Relaxed structures: In0.25Ga0.75As0.75P0.25/In0.0625Al0.4375Ga0.5As on GaAs(001)

Each layer is strained to the substrate's lattice, and an alloy is one quasirandom cell.

A superlattice of the two layers (Al12As41Ga30In6P7), relaxed in r2SCAN:
96
Lattice="7.9917 0 0 0 7.9917 0 0 0 34.4266" pbc="T T T"
Ga 0 4.003 0.681
Ga 0.044 7.983 0.737
Ga 4 4.003 0.8
Ga 3.947 7.984 0.75
As 1.951 4.01 2.145
P 1.994 7.979 2.122
As 5.994 7.979 2.119
As 6.046 4.01 2.162
Ga 1.947 1.947 3.482
Ga 6.053 1.979 3.532
Ga 1.949 6.046 3.537
Ga 6.05 6.016 3.585
As 3.986 2.059 4.848
P 0.02 1.895 4.867
As 3.985 5.92 4.933
P 0.02 6.114 4.942
In 0.008 3.972 6.323
Ga 0.047 0.05 6.36
Ga 3.988 3.947 6.381
In 3.959 0.033 6.45
P 1.88 0.097 7.872
As 6.116 0.092 7.875
As 2.077 3.901 7.881
As 5.915 3.903 7.88
Ga 1.982 1.948 9.344
In 1.982 6.039 9.35
Ga 6.002 1.984 9.398
In 6 6.004 9.407
As 3.975 1.947 10.813
As 0.015 1.998 10.83
As 0.018 5.994 11.018
As 3.971 6.033 11.002
Ga 0.046 0.043 12.348
Ga 3.981 3.949 12.263
Ga 0.013 3.95 12.317
Ga 3.946 0.042 12.389
As 6.009 0.028 13.746
As 2.016 3.965 13.714
As 5.976 3.964 13.692
P 1.979 0.028 13.754
Ga 1.972 1.97 15.137
Ga 1.972 6.02 15.082
Ga 6.019 5.974 15.109
Ga 6.021 2.015 15.165
P 0.007 5.901 16.426
P 0.007 2.087 16.469
As 3.988 5.998 16.523
As 3.99 1.994 16.563
Al 0.009 4.006 17.865
In 7.989 7.979 17.889
Al 3.984 4.006 17.964
Ga 3.998 7.982 17.97
As 6.017 4 19.344
As 1.97 4.001 19.362
As 5.923 0 19.453
As 2.069 7.987 19.453
Al 1.999 2.017 20.82
Al 5.991 2.023 20.819
Al 1.998 5.976 20.824
Ga 5.99 5.975 20.826
As 3.996 2.014 22.242
As 7.991 2.003 22.244
As 3.993 5.978 22.249
As 0.001 5.989 22.251
Ga 3.998 0 23.663
Ga 7.99 0 23.678
Al 0 3.995 23.679
Ga 3.998 3.996 23.674
As 2.003 0.003 25.105
As 5.989 0.001 25.105
As 2.01 3.992 25.089
As 5.983 3.996 25.089
Al 2.019 2.01 26.525
Ga 5.976 2.009 26.521
Ga 2.016 5.983 26.517
Ga 5.976 5.984 26.519
As 0.002 2.093 27.899
As 7.991 5.906 27.902
As 3.998 1.999 27.984
As 3.997 5.991 27.982
In 0.002 0.003 29.429
Al 4.003 3.995 29.422
Al 7.984 3.997 29.417
Ga 4 7.99 29.417
As 1.999 3.992 30.843
As 2.103 0.003 30.947
As 5.895 0.007 30.946
As 5.992 3.995 30.87
Al 2.024 2.022 32.318
Al 5.969 2.013 32.337
Al 2.022 5.969 32.301
Ga 5.968 5.988 32.329
As 0.008 1.984 33.715
As 0.011 6.006 33.701
As 3.988 2.023 33.784
As 3.982 5.969 33.77
